Relaxed crystal structures

Er3Cu4Sn4 (Immm), relaxed in r2SCAN:
{"group": "Immm", "cell": {"a": 4.413, "b": 6.885, "c": 14.548}, "sites": [["Er", "2a", 0, 0, 0], ["Er", "4j", 0.5, 0, 0.3686], ["Cu", "8l", 0, 0.3114, 0.3286], ["Sn", "4h", 0, 0.2031, 0.5], ["Sn", "4i", 0, 0, 0.2158]]}

Er3Cu4Ge4 (Immm), relaxed in r2SCAN:
{"group": "Immm", "cell": {"a": 4.137, "b": 6.59, "c": 13.738}, "sites": [["Er", "2a", 0, 0, 0], ["Er", "4j", 0.5, 0, 0.3696], ["Cu", "8l", 0, 0.3101, 0.3307], ["Ge", "4h", 0, 0.1915, 0.5], ["Ge", "4i", 0, 0, 0.2167]]}

Nd3Cu4Si4 (Immm), relaxed in r2SCAN:
{"group": "Immm", "cell": {"a": 4.262, "b": 6.628, "c": 14.071}, "sites": [["Nd", "2a", 0, 0, 0], ["Nd", "4j", 0.5, 0, 0.3663], ["Cu", "8l", 0, 0.3149, 0.3352], ["Si", "4h", 0, 0.1808, 0.5], ["Si", "4i", 0, 0, 0.2147]]}

Sm3Cu4Si4 (Immm), relaxed in r2SCAN:
{"group": "Immm", "cell": {"a": 4.208, "b": 6.58, "c": 13.912}, "sites": [["Sm", "2a", 0, 0, 0], ["Sm", "4j", 0.5, 0, 0.3674], ["Cu", "8l", 0, 0.3131, 0.3338], ["Si", "4h", 0, 0.182, 0.5], ["Si", "4i", 0, 0, 0.2151]]}

Tb3Cu4Si4 (Immm), relaxed in r2SCAN:
{"group": "Immm", "cell": {"a": 4.139, "b": 6.521, "c": 13.69}, "sites": [["Tb", "2a", 0, 0, 0], ["Tb", "4j", 0.5, 0, 0.3689], ["Cu", "8l", 0, 0.3107, 0.332], ["Si", "4h", 0, 0.1838, 0.5], ["Si", "4i", 0, 0, 0.2157]]}

Nd3Ag4Si4 (Immm), relaxed in r2SCAN:
{"group": "Immm", "cell": {"a": 4.393, "b": 7.044, "c": 14.536}, "sites": [["Nd", "2a", 0, 0, 0], ["Nd", "4j", 0.5, 0, 0.3713], ["Ag", "8l", 0, 0.3046, 0.3325], ["Si", "4h", 0, 0.173, 0.5], ["Si", "4i", 0, 0, 0.215]]}

La3Cu4Ge4 (Immm), relaxed in PBEsol:
{"group": "Immm", "cell": {"a": 4.377, "b": 6.699, "c": 14.339}, "sites": [["La", "2a", 0, 0, 0], ["La", "4j", 0.5, 0, 0.3652], ["Cu", "8l", 0, 0.3165, 0.336], ["Ge", "4h", 0, 0.1867, 0.5], ["Ge", "4i", 0, 0, 0.2166]]}

Pr3Cu4Ge4 (Immm), relaxed in r2SCAN:
{"group": "Immm", "cell": {"a": 4.345, "b": 6.751, "c": 14.35}, "sites": [["Pr", "2a", 0, 0, 0], ["Pr", "4j", 0.5, 0, 0.3656], ["Cu", "8l", 0, 0.3172, 0.3356], ["Ge", "4h", 0, 0.1866, 0.5], ["Ge", "4i", 0, 0, 0.2155]]}

La3Cu4Ge4 (Immm), relaxed in PBEsol:
{"group": "Immm", "cell": {"a": 4.227, "b": 4.221, "c": 24.154}, "sites": [["La", "2a", 0, 0, 0], ["La", "4j", 0.5, 0, 0.3472], ["Cu", "4j", 0.5, 0, 0.0973], ["Cu", "4i", 0, 0, 0.2497], ["Ge", "4j", 0.5, 0, 0.1965], ["Ge", "4i", 0, 0, 0.4477]]}

La3Au4Ge4 (Immm), relaxed in PBEsol:
{"group": "Immm", "cell": {"a": 4.299, "b": 4.392, "c": 25.608}, "sites": [["La", "2a", 0, 0, 0], ["La", "4j", 0.5, 0, 0.3504], ["Au", "4j", 0.5, 0, 0.0947], ["Au", "4i", 0, 0, 0.2509], ["Ge", "4j", 0.5, 0, 0.1923], ["Ge", "4i", 0, 0, 0.4515]]}

La3Au4Ge4 (Immm), relaxed in r2SCAN:
{"group": "Immm", "cell": {"a": 4.376, "b": 4.428, "c": 25.732}, "sites": [["La", "2a", 0, 0, 0], ["La", "4j", 0.5, 0, 0.3496], ["Au", "4j", 0.5, 0, 0.0949], ["Au", "4i", 0, 0, 0.2505], ["Ge", "4j", 0.5, 0, 0.1925], ["Ge", "4i", 0, 0, 0.4513]]}

La3Au4Ge4 (Immm), relaxed in r2SCAN:
{"group": "Immm", "cell": {"a": 4.537, "b": 7.155, "c": 14.998}, "sites": [["La", "2a", 0, 0, 0], ["La", "4j", 0.5, 0, 0.3682], ["Au", "8l", 0, 0.3054, 0.3371], ["Ge", "4h", 0, 0.1786, 0.5], ["Ge", "4i", 0, 0, 0.2173]]}

La3Au4Ge4 (P-4m2), relaxed in r2SCAN:
{"group": "P-4m2", "cell": {"a": 4.399, "c": 12.912}, "sites": [["La", "1b", 0.5, 0.5, 0], ["La", "2g", 0, 0.5, 0.7016], ["Au", "2g", 0, 0.5, 0.1928], ["Au", "1c", 0.5, 0.5, 0.5], ["Au", "1d", 0, 0, 0.5], ["Ge", "2g", 0, 0.5, 0.3863], ["Ge", "2e", 0, 0, 0.0973]]}

La3Au4Ge4 (Pmmn), relaxed in PBEsol:
{"group": "Pmmn", "origin": 2, "cell": {"a": 4.286, "b": 4.424, "c": 25.707}, "sites": [["La", "2a", 0.25, 0.25, 0.2508], ["La", "2b", 0.25, 0.75, 0.3993], ["La", "2b", 0.25, 0.75, 0.1026], ["Au", "2a", 0.25, 0.25, 0.5013], ["Au", "2b", 0.25, 0.75, 0.654], ["Au", "2a", 0.25, 0.25, 0.7998], ["Au", "2b", 0.25, 0.75, 0.9439], ["Ge", "2b", 0.25, 0.75, 0.557], ["Ge", "2a", 0.25, 0.25, 0.7012], ["Ge", "2b", 0.25, 0.75, 0.8458], ["Ge", "2a", 0.25, 0.25, 0.9983]]}
